Relaxed point defects in CdMgS2 (I-42d)

Each is one defect in a periodic cell, named by the atoms that it adds and removes. Nearby atoms may have rearranged, and its site needn't be the most stable one. Unless it was free, the lattice is the bulk crystal's, which may come from another functional.

N in place of one S atom (Cd12Mg12NS23, charge +1), loosely relaxed in r2SCAN:
48
Lattice="2.8817 -8.645 -5.7693 2.8817 8.645 -5.7693 8.645 -2.8817 5.7693" pbc="T T T"
Cd 5.764 -2.894 -8.656
S 7.175 -1.123 -7.449
S 4.291 -4.438 -7.27
S 4.416 1.38 -7.348
Cd 8.958 -2.366 -6.276
Mg 5.548 -5.99 -5.909
Mg 5.76 0.04 -5.806
Cd 8.676 2.896 -5.663
Mg 11.661 -0.023 -5.606
Mg 5.703 5.841 -5.635
S 12.827 -4.373 -4.353
S 4.479 -1.505 -4.393
S 10.161 -1.461 -4.298
S 7.075 1.441 -4.303
S 4.353 4.313 -4.328
N 5.201 -6.422 -3.921
S 6.4 -5.101 -3.85
Mg 5.802 -8.158 -2.981
Cd 2.925 -0.013 -3.036
Cd 3.271 -5.809 -2.897
Mg 11.538 -2.901 -2.886
Cd 8.594 0.006 -2.876
Mg 5.706 2.889 -2.899
Cd 8.612 -5.909 -2.762
Mg 5.606 -2.971 -2.776
S 10.087 -9.951 -1.487
S 10.078 -4.271 -1.487
S 7.182 -1.604 -1.498
S 1.504 -1.519 -1.488
S 4.284 1.482 -1.491
S 10.064 1.553 -1.472
S 7.185 4.28 -1.499
S 7.258 -7.38 -1.187
S 4.273 -4.182 -1.185
Cd 11.154 5.404 -0.412
Cd 5.736 -0.061 -0.068
Cd 11.581 -0.008 -0.128
Cd 11.519 -5.787 -0.026
Mg 8.649 -2.911 -0.043
Mg 8.557 2.847 -0.023
S 10.03 -1.44 1.334
S 7.217 1.415 1.402
S 10.188 -7.275 1.537
S 7.365 -4.304 1.505
S 4.138 -1.271 1.503
Cd 5.729 -2.814 2.751
Mg 8.665 0 2.76
Mg 8.726 -5.843 2.862

N in place of one S atom (Cd12Mg12NS23, charge +3, atomic moments summing to 1.2 μB), loosely relaxed in r2SCAN:
48
Lattice="2.8817 -8.645 -5.7693 2.8817 8.645 -5.7693 8.645 -2.8817 5.7693" pbc="T T T"
Cd 5.787 -2.873 -8.728
Cd 5.42 3.18 -8.228
S 7.174 -1.096 -7.501
S 4.324 -4.424 -7.282
S 4.232 1.304 -7.208
Cd 8.919 -2.375 -6.293
Mg 5.618 -6.082 -6.22
Cd 2.939 -2.916 -5.778
Mg 5.797 0.042 -5.825
Mg 5.708 5.835 -5.66
Mg 11.573 -0.061 -5.615
Cd 8.683 2.88 -5.617
S 12.817 -4.359 -4.352
S 4.525 -1.518 -4.428
S 4.363 4.302 -4.373
S 10.098 -1.473 -4.31
S 7.094 1.43 -4.338
N 5.701 -6.438 -4.141
S 6.55 -5.172 -3.815
Cd 2.924 -0.067 -3.081
Mg 5.885 -8.307 -2.999
Mg 5.751 2.904 -2.964
Mg 11.479 -2.915 -2.931
Cd 8.609 0.04 -2.879
Mg 5.525 -2.735 -2.657
Cd 8.967 -6.1 -2.552
S 4.4 1.393 -1.597
S 10.071 -9.934 -1.451
S 7.247 -1.599 -1.484
S 1.505 -1.52 -1.498
S 10.056 1.572 -1.469
S 7.15 4.28 -1.492
S 10.124 -4.255 -1.415
S 4.297 -4.228 -1.263
S 7.243 -7.337 -1.246
Cd 11.14 5.395 -0.418
Cd 5.8 -0.077 -0.058
Mg 8.642 -2.925 -0.004
Cd 11.425 0.007 -0.013
Mg 8.565 2.882 -0.042
S 9.983 -1.483 1.413
S 4.181 -1.307 1.443
S 7.274 1.396 1.382
S 10.047 -7.183 1.459
S 7.294 -4.264 1.498
Cd 5.713 -2.803 2.817
Mg 8.654 -0.027 2.798
Mg 8.633 -5.755 2.859

N in place of one S atom (Cd12Mg12NS23, atomic moments summing to 0.7 μB), relaxed in r2SCAN:
48
Lattice="2.8817 -8.645 -5.7693 2.8817 8.645 -5.7693 8.645 -2.8817 5.7693" pbc="T T T"
Cd 5.859 2.621 -8.795
Cd 5.758 -2.894 -8.628
S 7.207 -1.279 -7.274
S 4.359 -4.478 -7.17
S 4.325 1.32 -7.246
Cd 8.576 -2.872 -5.811
Mg 5.759 -0.01 -5.773
Cd 2.906 2.886 -5.793
Cd 8.643 2.895 -5.744
Cd 3.002 -8.378 -5.617
Mg 5.65 -5.986 -5.646
N 4.531 -7.21 -4.351
S 7.061 -4.379 -4.371
S 10.14 -1.451 -4.35
S 12.955 -4.254 -4.342
S 4.407 -1.459 -4.336
S 7.095 1.443 -4.316
S 4.417 4.321 -4.327
Mg 5.636 -8.425 -3.018
Cd 8.644 -5.75 -2.905
Mg 5.749 -2.928 -2.904
Mg 11.507 -2.898 -2.914
Cd 2.892 -0.004 -2.889
Cd 8.637 -0.002 -2.88
Mg 5.741 2.879 -2.858
S 7.169 -7.269 -1.474
S 4.272 -4.332 -1.524
S 7.189 -1.566 -1.453
S 10.097 1.538 -1.452
S 10.1 -9.956 -1.426
S 10.098 -4.252 -1.44
S 1.419 -1.431 -1.358
S 4.306 1.516 -1.411
S 7.194 4.252 -1.443
Mg 8.606 -8.623 -0.016
Cd 11.529 -5.811 -0.007
Mg 2.882 -2.89 -0.024
Mg 8.651 -2.893 -0.004
Cd 5.792 -0.002 0.006
Mg 8.695 2.943 -0.012
S 4.181 -1.381 1.439
S 10.01 -1.439 1.422
S 7.334 1.477 1.423
S 10.036 -7.27 1.48
S 7.292 -4.306 1.469
Mg 8.684 -5.741 2.918
Cd 5.74 -2.83 2.902
Mg 8.662 0.017 2.87

N in place of one S atom (Cd12Mg12NS23, charge +2, atomic moments summing to 0.6 μB), loosely relaxed in r2SCAN:
48
Lattice="2.8817 -8.645 -5.7693 2.8817 8.645 -5.7693 8.645 -2.8817 5.7693" pbc="T T T"
Cd 5.795 -2.857 -8.718
Cd 5.525 3.14 -8.237
S 7.182 -1.081 -7.495
S 4.299 -4.386 -7.315
S 4.249 1.304 -7.208
Cd 8.918 -2.375 -6.295
Mg 5.623 -5.915 -6.073
Cd 2.932 -2.897 -5.782
Mg 5.787 0.016 -5.803
Mg 5.747 5.836 -5.668
Mg 11.617 -0.096 -5.605
Cd 8.705 2.833 -5.642
S 12.818 -4.361 -4.365
S 4.516 -1.521 -4.385
S 4.373 4.317 -4.377
S 10.108 -1.492 -4.297
S 7.08 1.429 -4.32
N 5.635 -6.444 -4.09
S 6.624 -5.129 -3.933
Mg 5.898 -8.208 -3.001
Cd 2.93 -0.042 -3.039
Mg 11.482 -2.937 -2.912
Cd 8.586 0.006 -2.871
Mg 5.724 2.898 -2.941
Mg 5.649 -2.945 -2.808
Cd 8.749 -5.948 -2.641
S 4.328 1.463 -1.554
S 10.092 -9.965 -1.459
S 1.512 -1.566 -1.517
S 7.19 -1.618 -1.498
S 10.04 1.558 -1.469
S 7.159 4.279 -1.501
S 10.107 -4.258 -1.411
S 7.281 -7.399 -1.194
S 4.341 -4.227 -1.245
Cd 11.176 5.376 -0.427
Cd 5.758 -0.047 -0.079
Mg 8.631 -2.908 -0.019
Cd 11.437 0.007 -0.012
Mg 8.539 2.862 -0.025
S 9.974 -1.472 1.414
S 7.22 1.417 1.406
S 10.092 -7.224 1.476
S 7.311 -4.287 1.49
S 4.175 -1.296 1.463
Mg 8.644 -5.799 2.845
Cd 5.721 -2.81 2.79
Mg 8.629 0.004 2.791

N in place of one S atom (Cd32Mg32NS63, charge -1), relaxed in r2SCAN:
128
Lattice="11.5266 11.5266 0 -11.5266 11.5266 0 0 11.5266 11.5386" pbc="T T T"
Mg -2.842 2.874 0.005
Cd -0.012 5.714 0.01
Cd -5.758 5.76 -0.001
Mg -2.885 8.635 0.002
Mg 2.877 8.637 -0.001
Mg -8.654 8.673 -0.001
Cd -5.798 11.523 0
Cd 5.769 11.524 0.001
Mg -2.891 14.405 0.003
Cd -5.8 17.258 0.02
Cd 0.004 17.294 0.003
Mg -2.847 20.209 0.011
Cd -11.252 11.755 0.243
Mg -8.843 14.182 0.222
S 1.527 7.198 1.435
S -1.536 10.085 1.444
S 4.228 10.083 1.442
N -9.889 12.966 1.44
S -4.24 12.967 1.441
S 1.531 12.967 1.44
S 7.298 12.965 1.44
S -7.344 15.808 1.43
S -1.535 15.848 1.444
S 4.23 15.846 1.444
S -4.229 18.735 1.424
S 1.533 18.733 1.444
S -1.476 21.669 1.405
S -1.484 4.261 1.482
S -4.232 7.198 1.455
S -7.342 10.127 1.456
Cd -11.254 14.173 2.64
Mg -8.842 11.753 2.659
Mg -2.855 5.725 2.873
Cd 0.002 8.634 2.882
Cd -5.8 8.672 2.866
Mg -2.893 11.53 2.882
Mg 2.882 11.524 2.886
Cd -5.8 14.405 2.883
Cd -0.002 14.408 2.887
Cd 5.771 14.401 2.883
Mg -8.657 17.262 2.883
Mg -2.886 17.298 2.882
Mg 2.88 17.294 2.884
Cd -5.755 20.168 2.882
Cd -0.005 20.209 2.874
Mg -2.839 23.056 2.875
S -1.446 7.111 4.326
S -4.333 10.18 4.322
S 1.439 10.177 4.328
S -7.256 12.857 4.279
S -1.442 12.874 4.328
S 4.322 12.872 4.329
S -10.117 15.906 4.282
S -4.325 15.937 4.321
S 1.442 15.938 4.329
S 7.202 15.937 4.331
S -7.208 18.637 4.319
S -1.433 18.642 4.322
S 4.318 18.642 4.328
S -4.312 21.711 4.32
S 1.458 21.76 4.266
S -1.386 24.43 4.267
Mg -5.798 11.543 5.737
Cd -8.657 14.413 5.725
Mg -11.52 17.263 5.743
Cd 2.857 20.21 5.725
Mg 0.001 23.062 5.729
Cd -2.845 25.908 5.727
Cd -2.886 8.647 5.767
Mg 0.002 11.529 5.779
Cd -2.887 14.406 5.775
Cd 2.879 14.401 5.781
Mg -5.768 17.286 5.763
Mg 0.004 17.294 5.776
Mg 5.758 17.288 5.773
Cd -8.646 20.165 5.775
Cd -2.88 20.17 5.764
Mg -5.755 23.055 5.774
S -1.352 10.087 7.212
S -4.413 12.951 7.211
S 1.351 12.964 7.223
S -7.118 15.843 7.204
S -1.342 15.842 7.218
S 4.409 15.846 7.221
S -10.191 18.73 7.213
S -4.416 18.728 7.211
S 1.367 18.73 7.213
S 7.109 18.73 7.214
S -7.116 21.617 7.213
S -1.343 21.617 7.2
S 4.408 21.614 7.2
S -4.413 24.508 7.215
S 1.347 24.494 7.204
S -1.355 27.373 7.208
Mg -5.761 14.404 8.646
Cd -8.646 17.291 8.648
Mg -0.001 20.165 8.645
Cd -2.886 23.05 8.648
Cd 2.876 23.054 8.642
Mg -0.002 25.932 8.643
Cd -2.843 11.546 8.696
Mg 0.001 14.398 8.691
Cd 2.858 17.247 8.698
Cd -2.88 17.284 8.656
Mg -11.518 20.199 8.68
Mg -5.767 20.174 8.655
Mg 5.756 20.174 8.652
Cd -8.651 23.042 8.697
Mg -5.798 25.917 8.687
Cd -2.885 28.81 8.658
S -4.315 15.746 10.1
S -7.207 18.824 10.101
S -1.436 18.814 10.099
S 4.318 18.816 10.096
S -4.324 21.52 10.1
S 1.438 21.519 10.093
S 7.205 21.519 10.093
S -10.115 21.554 10.139
S -7.254 24.602 10.145
S -1.443 24.586 10.096
S 4.321 24.583 10.093
S -4.333 27.28 10.101
S 1.439 27.281 10.094
S -1.441 30.347 10.098
S -1.385 13.029 10.152
S 1.457 15.699 10.155
Cd -0.004 23.048 11.536
Mg 2.883 25.935 11.536
